Relaxed point defects in TiSnO4 (P-421m)

Each is one defect in a periodic cell, named by the atoms that it adds and removes. Nearby atoms may have rearranged, and its site needn't be the most stable one. Unless it was free, the lattice is the bulk crystal's, which may come from another functional.

O in place of one Ti atom (O65Sn16Ti15, charge -2), loosely relaxed in r2SCAN:
96
Lattice="0 9.3435 -6.1892 9.3435 0 -6.1892 -9.3435 0 -6.1892" pbc="T T T"
O -0.885 7.895 -16.307
O -1.482 5.606 -14.652
Sn -0.004 7.001 -14.689
O -3.247 8.436 -14.654
O 1.464 8.407 -14.61
O -0.69 3.557 -13.161
Ti 2.428 4.757 -13.189
Ti -2.421 4.799 -13.071
O -3.759 6.091 -13.097
O 0.927 6.074 -13.095
O -5.586 7.906 -13.084
O -0.95 7.914 -13.07
O 3.73 7.898 -13.069
Ti -2.347 9.319 -13.111
Ti 2.356 9.327 -13.121
O -0.049 3.245 -11.91
O 1.367 3.741 -11.847
O -1.473 0.862 -11.692
O -3.262 3.737 -11.727
O 3.223 5.528 -11.675
O -6.079 5.609 -11.701
O -1.449 5.637 -11.662
Ti 0.006 7.007 -11.658
O -7.929 8.372 -11.665
O -3.282 8.401 -11.661
O 1.403 8.378 -11.679
Ti 4.753 7.044 -11.647
Ti -4.761 7.084 -11.639
O 6.06 8.37 -11.644
Sn -2.315 0.016 -10.073
Sn 2.299 0.036 -10.074
O -3.775 1.451 -10.117
O -5.549 3.236 -10.141
O 3.737 3.195 -10.113
Sn 2.292 4.622 -10.089
Sn -7 4.663 -10.129
Sn 7.018 4.65 -10.071
O 0.839 6.041 -10.14
O -8.456 6.09 -10.125
O -3.802 6.101 -10.125
O 5.539 6.068 -10.108
O -5.585 7.918 -10.112
O -0.868 7.916 -10.118
O 3.76 7.866 -10.147
Sn -2.335 9.338 -10.066
Sn 2.338 9.32 -10.082
O 0.98 1.457 -10.005
Sn -2.374 4.661 -10.047
O -1.173 3.162 -9.847
O -6.045 0.829 -8.485
Sn -4.693 2.328 -8.492
Sn -0.014 2.302 -8.542
Sn 4.683 2.329 -8.489
O -7.821 3.766 -8.5
O 3.215 5.543 -8.474
O -6.1 5.606 -8.499
Sn -4.622 7.031 -8.488
Sn -0.003 6.975 -8.493
Sn 4.638 7.008 -8.509
O 1.507 8.325 -8.493
O -3.215 8.453 -8.462
O -1.433 0.81 -8.394
O 3.29 0.838 -8.407
O 6.163 3.74 -8.422
O -3.354 3.846 -8.372
O 1.411 3.797 -8.436
O -1.496 5.607 -8.405
O -8.338 1.257 -7.117
Ti -7.102 0.041 -6.934
Ti 7.133 0.092 -6.89
O -3.738 1.401 -6.889
O 0.937 1.383 -6.87
O 5.597 1.399 -6.885
O -0.948 3.247 -6.858
O -5.617 3.263 -6.884
O 3.736 3.261 -6.899
Ti -2.344 4.639 -6.91
Ti 2.327 4.642 -6.94
O -3.763 6.062 -6.873
O 0.925 6.052 -6.881
O -0.902 7.942 -6.904
O -6.05 0.907 -5.502
O -1.418 0.913 -5.486
O 3.283 0.912 -5.49
Ti -4.7 2.293 -5.471
Ti -0.007 2.31 -5.491
Ti 4.7 2.302 -5.467
O -3.278 3.726 -5.468
O 1.408 3.72 -5.517
O -1.421 5.609 -5.48
Ti 0.004 7.016 -5.47
O 0.904 1.414 -3.956
O -3.777 1.445 -3.935
O -0.857 3.232 -3.911
O -1.449 0.957 -2.267
Sn 0.073 2.333 -2.306

O in place of one Ti atom (O65Sn16Ti15, charge -4), loosely relaxed in r2SCAN:
96
Lattice="0 9.3435 -6.1892 9.3435 0 -6.1892 -9.3435 0 -6.1892" pbc="T T T"
O -0.894 7.927 -16.294
Sn 2.342 9.34 -16.242
O -1.511 5.659 -14.658
Sn -0.025 7.033 -14.665
O 1.471 8.401 -14.581
O -3.244 8.461 -14.637
O -1.02 3.384 -13.274
Ti -2.269 4.611 -13.096
O -3.776 6.108 -13.065
O 0.885 6.086 -13.086
O -5.599 7.959 -13.06
O -0.946 7.97 -13.058
O 3.729 7.955 -13.061
Ti 2.354 9.338 -13.104
Ti 2.249 4.589 -13.021
O -1.505 0.894 -11.669
O -3.311 3.76 -11.669
O -6.101 5.613 -11.665
O -1.431 5.647 -11.667
Ti -4.68 6.992 -11.678
O -7.924 8.364 -11.653
O -3.288 8.426 -11.676
O 1.391 8.406 -11.672
O 6.05 8.405 -11.661
O 1.423 3.915 -11.639
O 3.289 5.662 -11.649
Ti -0.007 6.974 -11.644
Ti 4.675 7.033 -11.647
Sn -2.36 0.022 -10.079
O -3.816 1.468 -10.085
O -5.59 3.249 -10.105
O 3.761 3.227 -10.103
Sn -2.342 4.679 -10.055
Sn 2.352 4.708 -10.061
Sn 6.976 4.709 -10.074
O -8.485 6.105 -10.096
O -3.782 6.114 -10.123
O 0.863 6.125 -10.108
O 5.539 6.137 -10.102
O -5.594 7.874 -10.096
O -0.894 7.932 -10.108
O 3.79 7.945 -10.109
Sn -2.394 9.307 -10.063
O -0.996 3.287 -10.005
Sn -7.008 4.707 -10.044
O 0.984 1.371 -9.948
Sn -0.013 2.355 -8.599
O -6.138 0.91 -8.462
Sn -4.715 2.368 -8.463
Sn 4.661 2.362 -8.471
O 6.033 3.847 -8.464
Sn -4.682 7.001 -8.481
Sn -0.012 7.013 -8.48
Sn 4.649 7.033 -8.474
O 1.544 8.302 -8.495
O -1.466 0.882 -8.422
O 3.291 0.861 -8.387
O -7.896 3.741 -8.442
O -3.312 3.84 -8.4
O 1.445 3.821 -8.418
O -6.114 5.574 -8.434
O -1.489 5.631 -8.408
O 3.221 5.588 -8.429
O -3.263 8.432 -8.443
Ti -7.044 0.027 -6.914
Ti -2.33 0.025 -6.918
Ti 7.097 0.112 -6.863
O -3.73 1.429 -6.905
O 0.918 1.42 -6.882
O 5.582 1.446 -6.87
O -0.94 3.28 -6.896
O 3.705 3.276 -6.867
Ti -2.36 4.677 -6.898
Ti 2.283 4.659 -6.895
O -3.751 6.089 -6.868
O 0.903 6.065 -6.863
O -0.913 7.96 -6.888
O -5.616 3.251 -6.836
O -7.815 1.608 -6.345
O -1.436 0.942 -5.477
O 3.248 0.948 -5.471
Ti -0.015 2.317 -5.52
O -3.271 3.761 -5.482
O 1.396 3.75 -5.462
O -1.427 5.646 -5.481
O -5.858 0.815 -5.39
Ti -4.692 2.273 -5.431
Ti 4.689 2.362 -5.448
Ti -0.006 7.056 -5.448
O 0.844 1.444 -3.951
O -0.923 3.286 -3.977
Sn 2.305 0.005 -3.887
O -3.74 1.494 -3.893
Sn -0.092 2.403 -2.352
O -1.541 0.94 -2.307
O 0.6 0.975 -1.074

O in place of one Ti atom (O65Sn16Ti15, charge -1, atomic moments summing to 0.9 μB), loosely relaxed in r2SCAN:
96
Lattice="0 9.3435 -6.1892 9.3435 0 -6.1892 -9.3435 0 -6.1892" pbc="T T T"
O -0.897 7.886 -16.304
Sn -0.006 6.997 -14.688
O -1.448 5.554 -14.629
O -3.24 8.44 -14.649
O 1.461 8.407 -14.613
Ti 2.418 4.782 -13.222
Ti -2.45 4.811 -13.07
O -3.757 6.098 -13.091
O 0.933 6.069 -13.095
O -5.584 7.916 -13.086
O -0.947 7.922 -13.076
O 3.728 7.892 -13.059
Ti -2.357 9.338 -13.114
Ti 2.36 9.322 -13.128
O -0.674 3.455 -13.031
O 0.032 3.053 -11.883
O 1.269 3.737 -11.795
O -1.476 0.865 -11.696
O -3.269 3.748 -11.709
O 3.186 5.497 -11.676
O -6.077 5.618 -11.697
O -1.439 5.629 -11.668
Ti 0 7.028 -11.652
O -7.931 8.377 -11.671
O -3.283 8.412 -11.671
O 1.403 8.378 -11.685
Ti 4.771 7.04 -11.644
Ti -4.776 7.108 -11.626
O 6.064 8.363 -11.648
O 3.759 7.849 -10.156
Sn -2.314 0.014 -10.072
Sn 2.281 0.046 -10.075
O -3.772 1.451 -10.123
O -5.558 3.24 -10.135
O 3.737 3.204 -10.112
Sn 7.019 4.641 -10.069
Sn -7.009 4.664 -10.13
Sn -2.396 4.7 -10.055
O 0.846 6.045 -10.138
O -8.451 6.096 -10.124
O -3.817 6.127 -10.123
O 5.547 6.061 -10.104
O -5.597 7.932 -10.106
O -0.875 7.914 -10.123
Sn 2.342 9.31 -10.086
O 0.955 1.452 -10.023
Sn 2.316 4.652 -10.044
O -1.059 3.263 -9.939
O -6.043 0.82 -8.493
Sn -4.698 2.325 -8.495
Sn 0.008 2.3 -8.545
Sn 4.679 2.328 -8.483
O -7.855 3.782 -8.494
O -6.096 5.607 -8.497
Sn -0.002 6.975 -8.495
Sn 4.645 7.017 -8.513
Sn -4.625 7.052 -8.48
O 1.501 8.331 -8.494
O -3.216 8.463 -8.464
O 3.284 0.842 -8.412
O -1.457 0.864 -8.411
O 6.166 3.735 -8.412
O -3.3 3.801 -8.411
O 1.423 3.795 -8.429
O -1.501 5.61 -8.416
O 3.232 5.557 -8.449
O -8.332 1.269 -7.127
Ti -7.102 0.042 -6.943
Ti 7.131 0.094 -6.897
O -3.746 1.405 -6.888
O 0.936 1.384 -6.871
O 5.597 1.401 -6.879
O -0.935 3.246 -6.895
O -5.643 3.263 -6.89
O 3.737 3.264 -6.894
Ti -2.329 4.639 -6.904
Ti 2.332 4.648 -6.93
O -3.774 6.045 -6.882
O 0.923 6.051 -6.88
O -0.904 7.939 -6.902
O -6.06 0.914 -5.5
O -1.417 0.923 -5.488
O 3.282 0.906 -5.493
Ti -4.712 2.297 -5.468
Ti 0.001 2.302 -5.494
Ti 4.69 2.297 -5.464
O -3.275 3.724 -5.48
O 1.404 3.722 -5.517
O -1.418 5.599 -5.484
Ti 0.009 7.021 -5.469
O 0.907 1.41 -3.973
Sn -2.342 0 -3.881
O -3.783 1.452 -3.936
O -0.861 3.224 -3.914
O -1.449 0.963 -2.27
Sn 0.078 2.32 -2.328

O in place of one Ti atom (O65Sn16Ti15, charge -3, atomic moments summing to 0.9 μB), loosely relaxed in r2SCAN:
96
Lattice="0 9.3435 -6.1892 9.3435 0 -6.1892 -9.3435 0 -6.1892" pbc="T T T"
O -0.896 7.929 -16.309
Sn 2.373 9.329 -16.224
O -1.5 5.647 -14.664
Sn -0.024 7.036 -14.674
O 1.455 8.427 -14.591
O -3.242 8.465 -14.636
O -1.026 3.366 -13.247
Ti -2.262 4.607 -13.106
O -3.768 6.11 -13.062
O 0.899 6.112 -13.09
O -5.604 7.933 -13.067
O -0.947 7.964 -13.061
O 3.72 7.959 -13.062
Ti -6.98 9.254 -13.056
Ti 2.259 4.628 -13.036
O 1.382 1.617 -12.417
O -1.503 0.881 -11.7
O -3.316 3.767 -11.668
O 1.423 3.942 -11.667
O -6.086 5.609 -11.663
O -1.424 5.642 -11.669
O -7.91 8.377 -11.664
O -3.288 8.421 -11.678
O 1.388 8.426 -11.664
O 6.04 8.414 -11.655
O 3.293 5.667 -11.646
Ti -4.632 6.952 -11.637
Ti -0.011 6.975 -11.641
Ti 4.655 7.053 -11.632
Sn -2.353 0.034 -10.077
O -3.819 1.464 -10.083
O -5.6 3.237 -10.101
O 3.756 3.22 -10.116
Sn -2.315 4.651 -10.058
Sn 2.349 4.705 -10.063
Sn 6.961 4.713 -10.08
O -8.475 6.115 -10.104
O -3.76 6.1 -10.117
O 0.875 6.133 -10.107
O 5.543 6.149 -10.108
O -5.584 7.86 -10.092
O -0.894 7.926 -10.109
O 3.779 7.958 -10.093
Sn -2.381 9.315 -10.065
O 1.018 1.385 -10.031
O -0.987 3.256 -10.023
Sn -7.015 4.699 -10.046
Sn 0.008 2.343 -8.623
Sn -4.724 2.359 -8.459
Sn 4.656 2.366 -8.474
O 6.033 3.848 -8.467
Sn -4.677 6.999 -8.467
Sn -0.015 7.011 -8.482
Sn 4.663 7.026 -8.48
O 1.527 8.329 -8.468
O -3.262 8.43 -8.458
O -6.171 0.921 -8.408
O -1.438 0.87 -8.431
O 3.287 0.87 -8.388
O -7.917 3.746 -8.435
O -3.323 3.84 -8.404
O 1.452 3.813 -8.426
O -6.099 5.567 -8.449
O -1.488 5.623 -8.413
O 3.229 5.586 -8.434
O -8.681 1.027 -7.197
Ti -2.326 0.02 -6.924
Ti 2.34 0.004 -6.897
Ti 7.056 0.099 -6.871
O -3.719 1.433 -6.907
O 0.915 1.432 -6.908
O 5.576 1.45 -6.871
O -0.945 3.28 -6.905
O 3.708 3.28 -6.868
Ti -2.382 4.671 -6.924
Ti 2.299 4.668 -6.904
O -3.745 6.097 -6.857
O 0.909 6.069 -6.868
O -0.907 7.963 -6.885
O -5.648 3.225 -6.831
O -1.426 0.939 -5.482
O 3.239 0.953 -5.465
Ti -0.029 2.342 -5.536
O -3.284 3.764 -5.492
O 1.394 3.753 -5.471
O -1.427 5.644 -5.484
Ti -0.05 7.011 -5.454
O -5.849 0.791 -5.415
Ti -4.681 2.276 -5.433
Ti 4.687 2.371 -5.443
O -0.942 3.294 -4.003
Sn 2.298 0.026 -3.867
O -3.737 1.495 -3.894
O 0.834 1.459 -3.92
Sn -0.131 2.438 -2.368
O -1.508 0.93 -2.296

O in place of one Sn atom (O65Sn15Ti16, charge -2, atomic moments summing to 1.8 μB), loosely relaxed in r2SCAN:
96
Lattice="0 9.3435 -6.1892 9.3435 0 -6.1892 -9.3435 0 -6.1892" pbc="T T T"
O -0.871 7.914 -16.317
Sn 2.331 9.321 -16.275
Sn -0.01 6.997 -14.682
O -3.244 8.434 -14.663
O -1.474 5.588 -14.643
O 1.449 8.419 -14.638
O -0.956 3.273 -13.121
Ti -2.301 4.607 -13.107
Ti 2.305 4.638 -13.129
O -3.775 6.058 -13.082
O 0.913 6.052 -13.088
O -5.619 7.901 -13.083
O -0.91 7.942 -13.075
O 3.764 7.947 -13.075
O 3.29 5.621 -11.761
O -1.428 0.908 -11.706
O -3.321 3.747 -11.704
O 1.419 3.757 -11.682
O -1.435 5.631 -11.698
Ti -0.021 7.007 -11.664
Ti 4.702 7.036 -11.687
Ti -4.566 7.112 -11.682
O 1.422 8.339 -11.658
O -7.931 8.356 -11.704
O -3.265 8.413 -11.664
O 6.083 8.418 -11.658
O -6.064 5.61 -11.619
Ti -0.013 2.322 -11.477
O 0.929 1.374 -10.285
O -0.959 3.263 -10.284
Sn 2.411 4.745 -10.184
Sn -2.318 0.016 -10.06
O -3.763 1.464 -10.128
O -5.584 3.218 -10.114
O 3.715 3.211 -10.106
Sn -2.355 4.664 -10.087
Sn 7.001 4.656 -10.073
O -8.457 6.094 -10.115
O -3.775 6.114 -10.118
O 0.879 6.053 -10.107
O 5.527 6.078 -10.115
O -5.566 7.898 -10.117
O -0.894 7.879 -10.117
O 3.744 7.858 -10.117
Sn -2.341 9.336 -10.088
Sn 2.322 9.331 -10.075
Sn -7.027 4.652 -10.04
O -6.086 0.857 -8.454
O 3.21 0.896 -8.453
Sn -4.675 2.323 -8.491
Sn 4.649 2.332 -8.493
O 0.473 2.792 -8.506
O 1.349 3.687 -8.459
O 6.077 3.775 -8.452
O -1.434 5.542 -8.452
O 3.167 5.5 -8.454
Sn -4.675 7.002 -8.49
Sn 0 6.984 -8.491
Sn 4.668 7.002 -8.49
O -3.233 8.446 -8.458
O 1.442 8.412 -8.451
O -1.464 0.868 -8.428
O -7.913 3.767 -8.435
O -3.259 3.786 -8.45
O -6.116 5.558 -8.447
Ti -2.217 0.116 -7.026
Ti -7.065 0.038 -6.916
Ti 2.266 0.035 -6.929
Ti 7.011 0.003 -6.919
O -8.401 1.381 -6.931
O -3.733 1.426 -6.883
O 5.587 1.4 -6.898
O -5.629 3.245 -6.9
O 3.692 3.259 -6.9
Ti -2.297 4.605 -6.931
O 0.925 6.024 -6.899
O -3.726 6.094 -6.888
O -0.934 7.92 -6.896
Ti 2.439 4.775 -6.775
O 1.002 1.323 -6.687
O -1.015 3.33 -6.687
O -6.046 0.896 -5.509
O -1.409 0.919 -5.469
O 3.318 0.897 -5.462
Ti -4.665 2.318 -5.474
Ti -0.003 2.334 -5.524
Ti 4.651 2.297 -5.457
O -3.342 3.758 -5.466
O 1.427 3.759 -5.491
O -1.436 5.65 -5.462
Ti -0.035 6.988 -5.456
O -3.795 1.442 -3.93
O 0.896 1.436 -3.9
O -0.899 3.229 -3.9
O -1.463 0.871 -2.258
Sn -0.017 2.317 -2.295

O in place of one Sn atom (O65Sn15Ti16, charge -4), loosely relaxed in r2SCAN:
96
Lattice="0 9.3435 -6.1892 9.3435 0 -6.1892 -9.3435 0 -6.1892" pbc="T T T"
O -0.882 7.918 -16.29
Sn 2.325 9.33 -16.264
Sn -0.012 6.997 -14.675
O -3.262 8.417 -14.66
O -1.469 5.576 -14.65
O 1.451 8.41 -14.628
O -0.955 3.271 -13.127
Ti -2.302 4.597 -13.099
Ti 2.291 4.616 -13.148
O -3.77 6.043 -13.092
O 0.911 6.037 -13.09
O -5.623 7.916 -13.079
O -0.917 7.923 -13.071
O 3.748 7.931 -13.07
Ti 7.043 9.34 -13.103
O -1.426 0.91 -11.697
O -3.3 3.733 -11.701
O 1.422 3.725 -11.724
O -6.094 5.574 -11.706
O -1.436 5.623 -11.7
O 3.269 5.593 -11.743
Ti -4.674 6.996 -11.7
Ti -0.019 6.999 -11.656
Ti 4.679 7.028 -11.691
O 1.411 8.341 -11.665
O -7.946 8.4 -11.691
O -3.295 8.356 -11.667
O 6.083 8.402 -11.657
Ti -0.006 2.323 -11.421
O 0.908 1.349 -10.263
O -0.946 3.27 -10.244
Sn 2.398 4.681 -10.16
Sn -2.323 0.008 -10.054
O -3.763 1.446 -10.12
O -5.57 3.205 -10.118
O 3.82 3.207 -10.145
Sn -6.99 4.682 -10.12
Sn -2.344 4.656 -10.076
Sn 6.991 4.657 -10.081
O 0.882 6.048 -10.125
O -8.467 6.106 -10.114
O -3.798 6.075 -10.11
O 5.527 6.078 -10.115
O -5.597 7.877 -10.113
O -0.881 7.853 -10.104
O 3.744 7.87 -10.127
Sn -2.364 9.275 -10.104
Sn 2.311 9.329 -10.08
O 1.779 3.386 -8.68
O -6.099 0.856 -8.463
O 3.251 0.856 -8.451
Sn -4.676 2.306 -8.496
Sn 4.67 2.306 -8.495
O -7.902 3.776 -8.487
O -3.27 3.778 -8.45
O 6.088 3.761 -8.454
O -6.123 5.552 -8.468
O 3.182 5.563 -8.471
Sn 0.019 6.941 -8.471
Sn -4.687 6.992 -8.493
Sn 4.654 6.996 -8.492
O -3.245 8.425 -8.453
O 1.437 8.404 -8.459
O -1.485 0.839 -8.411
O -1.498 5.592 -8.432
O 0.759 4.173 -8.024
Ti -2.239 0.092 -6.994
Ti 2.263 4.573 -6.999
Ti -7.083 0.031 -6.903
Ti 2.245 0.06 -6.932
O -8.41 1.376 -6.946
O -3.731 1.409 -6.889
O 5.603 1.384 -6.893
O -5.625 3.232 -6.914
O 3.744 3.221 -6.881
Ti -2.326 4.593 -6.927
O -3.756 6.076 -6.882
O -0.943 7.938 -6.908
O 0.956 6.162 -6.806
O 0.985 1.333 -6.74
O -1.125 3.274 -6.649
Ti -0.01 2.335 -5.555
O -6.056 0.906 -5.511
O -1.406 0.875 -5.457
O 3.305 0.893 -5.464
Ti -4.668 2.32 -5.472
Ti 4.647 2.308 -5.469
O 1.394 3.713 -5.451
O -3.368 3.77 -5.464
O -1.444 5.649 -5.468
Ti -0.029 6.989 -5.452
O -3.781 1.411 -3.935
O 0.873 1.415 -3.908
O -0.922 3.215 -3.905
O -1.477 0.857 -2.275
Sn -0.021 2.317 -2.302

O in place of one Sn atom (O65Sn15Ti16, charge -3, atomic moments summing to 0.9 μB), loosely relaxed in r2SCAN:
96
Lattice="0 9.3435 -6.1892 9.3435 0 -6.1892 -9.3435 0 -6.1892" pbc="T T T"
O -0.874 7.912 -16.307
Sn 2.324 9.324 -16.271
O -1.47 5.578 -14.65
Sn -0.014 6.995 -14.683
O -3.257 8.415 -14.664
O 1.449 8.411 -14.631
O -0.952 3.272 -13.123
Ti -2.294 4.595 -13.107
Ti 2.295 4.624 -13.141
O -3.773 6.043 -13.088
O 0.908 6.04 -13.094
O -5.625 7.905 -13.086
O -0.917 7.925 -13.073
O 3.759 7.939 -13.077
O 3.281 5.617 -11.763
O -1.427 0.909 -11.696
O -3.301 3.728 -11.701
O 1.428 3.74 -11.703
O -6.107 5.551 -11.711
O -1.437 5.625 -11.701
Ti -4.634 7.039 -11.698
Ti -0.018 6.998 -11.664
Ti 4.69 7.042 -11.688
O 1.414 8.337 -11.667
O -7.942 8.38 -11.7
O -3.295 8.369 -11.665
O 6.083 8.407 -11.658
Ti -0.005 2.327 -11.413
O 0.918 1.363 -10.249
O -0.939 3.272 -10.237
Sn 2.413 4.724 -10.189
Sn -2.319 0.002 -10.058
O -3.76 1.446 -10.119
O -5.572 3.208 -10.119
O 3.779 3.217 -10.127
Sn -7 4.669 -10.085
Sn -2.344 4.658 -10.083
Sn 6.999 4.652 -10.083
O 0.871 6.037 -10.106
O -8.458 6.099 -10.118
O -3.804 6.075 -10.121
O 5.527 6.072 -10.119
O -5.6 7.869 -10.122
O -0.892 7.871 -10.123
O 3.742 7.86 -10.123
Sn -2.363 9.296 -10.099
Sn 2.318 9.331 -10.085
O 1.691 3.425 -8.628
O -6.097 0.855 -8.463
O 3.24 0.87 -8.456
Sn -4.68 2.309 -8.494
Sn 4.669 2.313 -8.493
O -7.902 3.768 -8.466
O -3.268 3.778 -8.454
O 6.084 3.765 -8.455
O 3.167 5.526 -8.467
O -6.12 5.552 -8.458
Sn -4.68 6.996 -8.497
Sn -0.007 6.982 -8.492
Sn 4.655 6.985 -8.492
O -3.239 8.428 -8.46
O 1.433 8.415 -8.463
O -1.478 0.847 -8.418
O -1.488 5.586 -8.439
O 0.668 4.028 -7.987
Ti -2.239 0.093 -7.02
Ti -7.085 0.032 -6.916
Ti 7.036 0.004 -6.917
Ti 2.255 0.052 -6.935
O -8.404 1.376 -6.939
O -3.739 1.41 -6.886
O 5.602 1.385 -6.897
O -5.626 3.237 -6.907
O 3.732 3.224 -6.879
Ti -2.334 4.604 -6.934
Ti 2.32 4.601 -6.895
O -3.745 6.08 -6.887
O 0.944 6.123 -6.87
O -0.941 7.934 -6.9
O 0.997 1.337 -6.731
O -1.08 3.288 -6.678
O -6.052 0.9 -5.509
O -1.416 0.887 -5.467
O 3.313 0.891 -5.465
Ti -4.678 2.308 -5.472
Ti -0.02 2.306 -5.548
Ti 4.666 2.295 -5.456
O 1.4 3.717 -5.452
O -3.349 3.757 -5.474
O -1.435 5.644 -5.473
Ti -0.023 6.977 -5.46
O -3.789 1.424 -3.936
O 0.874 1.416 -3.909
O -0.916 3.211 -3.904
O -1.469 0.858 -2.271
Sn -0.019 2.316 -2.296

Ti in place of one O atom (O63Sn16Ti17, charge +2), loosely relaxed in r2SCAN:
96
Lattice="0 9.3435 -6.1892 9.3435 0 -6.1892 -9.3435 0 -6.1892" pbc="T T T"
O -0.855 7.915 -16.33
Sn -2.311 9.342 -16.323
O -1.484 5.63 -14.65
Sn 0.001 6.996 -14.695
O 1.471 8.435 -14.701
O -3.159 8.487 -14.664
Ti -2.326 4.678 -13.173
O -0.984 3.3 -13.12
Ti 2.339 4.671 -13.073
O -3.813 6.075 -13.101
O 0.954 6.124 -13.095
O -5.631 7.931 -13.072
O 3.727 7.926 -13.09
O -0.867 8.011 -13.094
Ti 2.236 9.004 -13.07
Ti 7.013 9.28 -13.125
O 1.378 3.716 -11.751
O -1.454 0.955 -11.728
Ti -0.021 2.313 -11.668
O -3.279 3.765 -11.683
O -1.44 5.634 -11.731
Ti -4.581 7.12 -11.662
O -7.913 8.383 -11.685
O -3.234 8.407 -11.743
O 6.093 8.386 -11.713
O 3.226 5.588 -11.6
Ti -0.032 6.931 -11.637
Ti 4.652 6.912 -11.608
O 1.467 8.299 -11.57
O -6.061 5.674 -11.527
O 0.84 1.395 -10.27
O -5.586 3.191 -10.151
O -0.938 3.278 -10.219
O -8.497 6.041 -10.15
O 3.843 8.041 -10.17
Sn 2.359 0.066 -10.111
O -3.791 1.423 -10.146
O 3.849 3.219 -10.139
Sn -7.046 4.602 -10.07
Sn -2.338 4.733 -10.091
Sn 7.022 4.729 -10.117
O 0.816 6.061 -10.135
O -3.751 6.169 -10.137
O 5.574 6.163 -10.116
O -0.921 7.892 -10.137
O -5.507 8.02 -10.089
Sn -2.394 9.269 -10.054
Sn 2.238 4.53 -9.981
Sn 4.801 2.324 -8.551
Sn -0.037 2.457 -8.587
O -1.427 0.946 -8.509
Sn -4.673 2.354 -8.491
O -3.234 3.795 -8.491
O 6.152 3.806 -8.502
O -6.144 5.554 -8.473
O 3.244 5.753 -8.548
Sn -4.699 6.964 -8.508
Sn -0.002 7.037 -8.52
Sn 4.707 7.15 -8.513
O 1.464 8.456 -8.489
O -6.097 0.91 -8.448
O 3.017 1.155 -8.372
O -7.921 3.766 -8.434
O -1.424 5.56 -8.44
O -3.25 8.398 -8.414
Ti -2.258 0.064 -6.999
Ti 2.159 2.438 -7.01
O 3.838 3.416 -6.979
Ti -7.065 0.009 -6.942
O -8.455 1.367 -6.926
O -3.702 1.421 -6.916
O 5.567 1.407 -6.904
O -5.581 3.302 -6.897
Ti -2.36 4.663 -6.933
Ti 2.6 5.155 -6.938
O -3.798 6.049 -6.884
O 0.967 6.079 -6.943
O -0.893 7.957 -6.904
O -1.021 3.25 -6.821
O 0.781 1.16 -6.624
O 3.118 1.107 -5.685
O 1.525 3.658 -5.713
O -6.092 0.967 -5.541
Ti -4.685 2.356 -5.49
O -3.274 3.76 -5.474
O -1.414 5.653 -5.538
O -1.512 0.932 -5.418
Ti -0.238 2.261 -5.411
Ti 4.831 2.353 -5.433
Ti -0.001 7.028 -5.449
O -3.832 1.339 -3.954
Sn 2.348 0.1 -3.904
O 0.871 1.481 -3.915
O -0.877 3.299 -3.918
O -1.501 0.902 -2.281
Sn -0.036 2.334 -2.296

Ti in place of one O atom (O63Sn16Ti17, charge +4), loosely relaxed in r2SCAN:
96
Lattice="0 9.3435 -6.1892 9.3435 0 -6.1892 -9.3435 0 -6.1892" pbc="T T T"
O -0.897 7.889 -16.343
O -1.481 5.571 -14.688
Sn -0.051 7.009 -14.68
O -3.194 8.488 -14.691
O 1.393 8.458 -14.691
O -0.976 3.268 -13.169
Ti -2.293 4.687 -13.205
Ti 2.345 9.074 -13.218
O -3.738 6.099 -13.09
O 0.946 6.122 -13.109
O -5.639 7.894 -13.124
O 3.726 7.882 -13.123
O -0.949 7.966 -13.09
Ti -7.051 9.327 -13.123
Ti 7.041 9.265 -13.146
Ti 2.338 4.7 -13.044
O 1.337 3.746 -11.751
O -1.476 0.977 -11.745
Ti -0.045 2.34 -11.713
O -3.287 3.78 -11.702
O -1.401 5.595 -11.737
Ti -0.052 6.976 -11.673
Ti -4.548 7.157 -11.673
O -7.949 8.382 -11.732
O 1.399 8.442 -11.714
O -3.266 8.49 -11.729
O 6.043 8.456 -11.696
O 3.237 5.58 -11.618
O -6.044 5.674 -11.587
Ti 4.662 6.975 -11.616
O -5.72 3.114 -10.297
O 0.86 1.405 -10.24
O -0.955 3.228 -10.214
O 3.729 3.203 -10.155
O -3.73 6.169 -10.173
O -0.932 7.906 -10.175
Sn -2.246 0.028 -10.108
Sn 2.332 0.004 -10.14
O -3.693 1.487 -10.067
Sn -2.324 4.713 -10.104
Sn 6.934 4.671 -10.107
O 0.872 6.13 -10.135
O 5.569 6.145 -10.141
O -8.465 6.164 -10.112
O -5.552 7.93 -10.129
O 3.773 7.862 -10.119
Sn 2.308 9.237 -10.067
Sn 2.182 4.549 -10.023
Sn -7.009 4.784 -9.996
Sn 0.207 2.564 -8.619
O -6.13 0.867 -8.504
O 3.167 0.892 -8.454
O -1.302 0.95 -8.463
Sn 4.614 2.332 -8.536
Sn -4.764 2.365 -8.509
O -7.895 3.803 -8.457
O -3.342 3.846 -8.513
O 6.009 3.824 -8.463
O 3.237 5.516 -8.471
O -1.465 5.571 -8.461
Sn -4.634 6.996 -8.539
Sn -0.061 7.029 -8.538
Sn 4.708 7.027 -8.499
O -3.236 8.46 -8.459
O 1.363 8.467 -8.467
O -6.043 5.553 -8.423
Ti -2.303 0.082 -7.079
O -3.726 1.432 -6.951
O 5.609 1.444 -6.985
O -0.967 3.296 -7.018
Ti -2.448 4.702 -6.975
O 0.925 6.075 -6.965
O -8.416 1.399 -6.928
O -5.623 3.27 -6.885
Ti 2.472 5.065 -6.851
O -3.746 6.098 -6.886
O -0.956 7.916 -6.895
O 1.062 1.605 -6.786
O 3.515 3.207 -6.85
O -6.057 0.901 -5.554
Ti 2.324 2.357 -5.642
O 3.381 0.836 -5.496
O -1.424 0.952 -5.51
Ti -4.696 2.296 -5.495
Ti -0.423 2.451 -5.509
O -3.235 3.705 -5.528
O 1.329 3.924 -5.472
O -1.398 5.573 -5.511
Ti 5.081 2.263 -5.445
Ti -0.054 6.972 -5.448
O 1.064 1.603 -4.12
Sn -2.36 0.01 -3.904
O -3.788 1.453 -3.949
O -0.956 3.229 -3.905
O -1.372 0.861 -2.318
Sn 0.06 2.324 -2.346
